Relaxed structures: Fm-3m ScAs(100) on P63/mmc Ru(0001)

5 cells of ScAs(100) on 12 of Ru(0001), with [001] along [11-20]; the film is strained by +2.6% and −1.3% in the plane and −0.1% along its normal. The learned potential PET-MAD placed the film on the substrate, for up to three pairs of terminations. DFT then relaxed up to 6 Å on each side of the interface, with the rest of the substrate held and the rest of the film rigid, and the same atoms of each slab alone.

The interface (25 As, 72 Ru and 25 Sc atoms), relaxed in r2SCAN+rVV10:
122
Lattice="5.3983 0 0 -2.6992 14.0253 0 0 0 38.4" pbc="T T F"
Ru 0.001 1.557 7.274
Ru 2.7 1.557 7.274
Ru 1.35 3.895 7.274
Ru 4.05 3.895 7.274
Ru 0.001 6.232 7.274
Ru 2.7 6.232 7.274
Ru -1.349 8.57 7.274
Ru 1.35 8.57 7.274
Ru 0.001 10.907 7.274
Ru 2.7 10.907 7.274
Ru -1.349 13.245 7.274
Ru 1.35 13.245 7.274
Ru 1.35 0.779 9.326
Ru 4.049 0.779 9.326
Ru 0 3.117 9.326
Ru 2.699 3.117 9.326
Ru 1.35 5.455 9.326
Ru 4.049 5.455 9.326
Ru 0 7.792 9.326
Ru 2.699 7.792 9.326
Ru -1.349 10.13 9.326
Ru 1.35 10.13 9.326
Ru 0 12.467 9.326
Ru 2.699 12.467 9.326
Ru -0.001 1.557 11.478
Ru 2.699 1.557 11.478
Ru 1.349 3.895 11.478
Ru 4.048 3.895 11.478
Ru -0.001 6.232 11.478
Ru 2.699 6.232 11.478
Ru -1.35 8.57 11.478
Ru 1.349 8.57 11.478
Ru -0.001 10.907 11.478
Ru 2.698 10.907 11.478
Ru -1.35 13.245 11.478
Ru 1.349 13.245 11.478
Ru 1.352 0.805 13.632
Ru 4.051 0.792 13.611
Ru 0 3.128 13.645
Ru 2.705 3.128 13.643
Ru 1.352 5.449 13.631
Ru 4.05 5.448 13.612
Ru 0.011 7.791 13.609
Ru 2.693 7.791 13.609
Ru -1.347 10.134 13.592
Ru 1.351 10.13 13.601
Ru 0.006 12.486 13.607
Ru 2.699 12.486 13.608
Ru -0.001 6.24 15.738
Ru 2.705 6.242 15.735
Ru -1.346 8.57 15.667
Ru 1.355 8.569 15.731
Ru 0.006 10.91 15.69
Ru 2.7 10.91 15.689
Ru -1.344 13.241 15.696
Ru 1.355 13.24 15.731
Ru 0.007 1.569 15.782
Ru 2.696 1.568 15.782
Ru 1.353 3.888 15.806
Ru 4.052 3.891 15.787
Ru -1.345 10.13 17.667
Ru 1.351 0.74 17.804
Ru 4.052 0.777 17.799
Ru 1.353 5.505 17.802
Ru 4.052 5.519 17.792
Ru -0.009 7.803 17.804
Ru 2.727 7.802 17.8
Ru 1.355 10.139 17.804
Ru -0.004 12.429 17.791
Ru 2.724 12.429 17.789
Ru 0.049 3.089 17.928
Ru 2.662 3.106 17.923
As -1.322 13.04 19.896
As -1.322 7.19 19.952
As 4.109 1.712 20.102
As 1.404 4.455 20.055
Sc -1.299 10.08 20.241
Sc 1.379 12.873 20.245
Sc 1.413 1.762 20.348
Sc 4.104 4.424 20.308
Sc 1.38 7.332 20.267
As 1.396 10.098 20.276
Sc 4.1 1.672 22.932
Sc 1.399 4.502 22.936
As 4.099 4.482 22.948
Sc -1.304 7.282 22.922
As 1.395 7.279 22.927
As -1.303 10.1 22.931
Sc 1.395 10.1 22.934
Sc -1.304 12.901 22.936
As 1.395 12.915 22.918
As 1.4 1.682 22.964
Sc 1.397 1.681 25.646
As 4.097 1.681 25.646
As 1.397 4.486 25.646
Sc 4.097 4.486 25.646
As -1.302 7.291 25.646
Sc 1.397 7.291 25.646
Sc -1.302 10.096 25.646
As 1.397 10.096 25.646
As -1.302 12.901 25.646
Sc 1.397 12.901 25.646
As 1.395 1.683 28.356
Sc 4.095 1.685 28.38
Sc 1.396 4.49 28.38
As 4.094 4.487 28.356
Sc -1.303 7.295 28.38
As 1.395 7.293 28.356
As -1.304 10.098 28.356
Sc 1.396 10.1 28.38
Sc -1.303 12.905 28.38
As 1.395 12.903 28.356
Sc 1.394 1.688 30.988
Sc 4.093 4.493 30.988
Sc 1.394 7.298 30.988
Sc -1.305 10.103 30.988
Sc 1.394 12.908 30.988
As 4.096 1.685 31.169
As 1.396 4.49 31.169
As -1.303 7.295 31.169
As 1.396 10.1 31.169
As -1.303 12.905 31.169

The strained slab of Fm-3m ScAs(100) alone (25 As and 25 Sc atoms), relaxed in r2SCAN+rVV10:
50
Lattice="5.3983 0 0 -2.6992 14.0253 0 0 0 25.6" pbc="T T F"
As 4.122 1.649 7.276
As 1.423 4.453 7.278
As -1.277 7.257 7.277
As 1.422 10.063 7.276
As -1.278 12.869 7.277
Sc 1.42 1.654 7.458
Sc 4.119 4.452 7.459
Sc 1.419 7.262 7.458
Sc -1.28 10.066 7.458
Sc 1.419 12.872 7.457
As 1.421 1.647 10.09
Sc 4.12 1.646 10.065
As 4.12 4.45 10.091
Sc 1.421 4.451 10.064
Sc -1.278 7.256 10.062
As 1.421 7.257 10.09
As -1.278 10.062 10.09
Sc 1.421 10.061 10.063
Sc -1.278 12.866 10.061
As 1.421 12.866 10.09
Sc 1.424 1.645 12.801
As 4.123 1.645 12.801
As 1.424 4.45 12.801
Sc 4.123 4.45 12.801
As -1.275 7.255 12.801
Sc 1.424 7.255 12.801
Sc -1.275 10.06 12.801
As 1.424 10.06 12.801
As -1.275 12.865 12.801
Sc 1.424 12.865 12.801
As 1.422 1.646 15.511
Sc 4.122 1.648 15.535
Sc 1.423 4.453 15.535
As 4.121 4.451 15.511
Sc -1.277 7.258 15.535
As 1.422 7.256 15.511
As -1.277 10.061 15.511
Sc 1.423 10.063 15.535
Sc -1.277 12.868 15.535
As 1.422 12.866 15.511
Sc 1.421 1.651 18.144
Sc 4.12 4.456 18.144
Sc 1.421 7.261 18.144
Sc -1.278 10.066 18.144
Sc 1.421 12.872 18.144
As 4.122 1.649 18.324
As 1.423 4.454 18.324
As -1.276 7.259 18.324
As 1.423 10.064 18.324
As -1.276 12.869 18.324
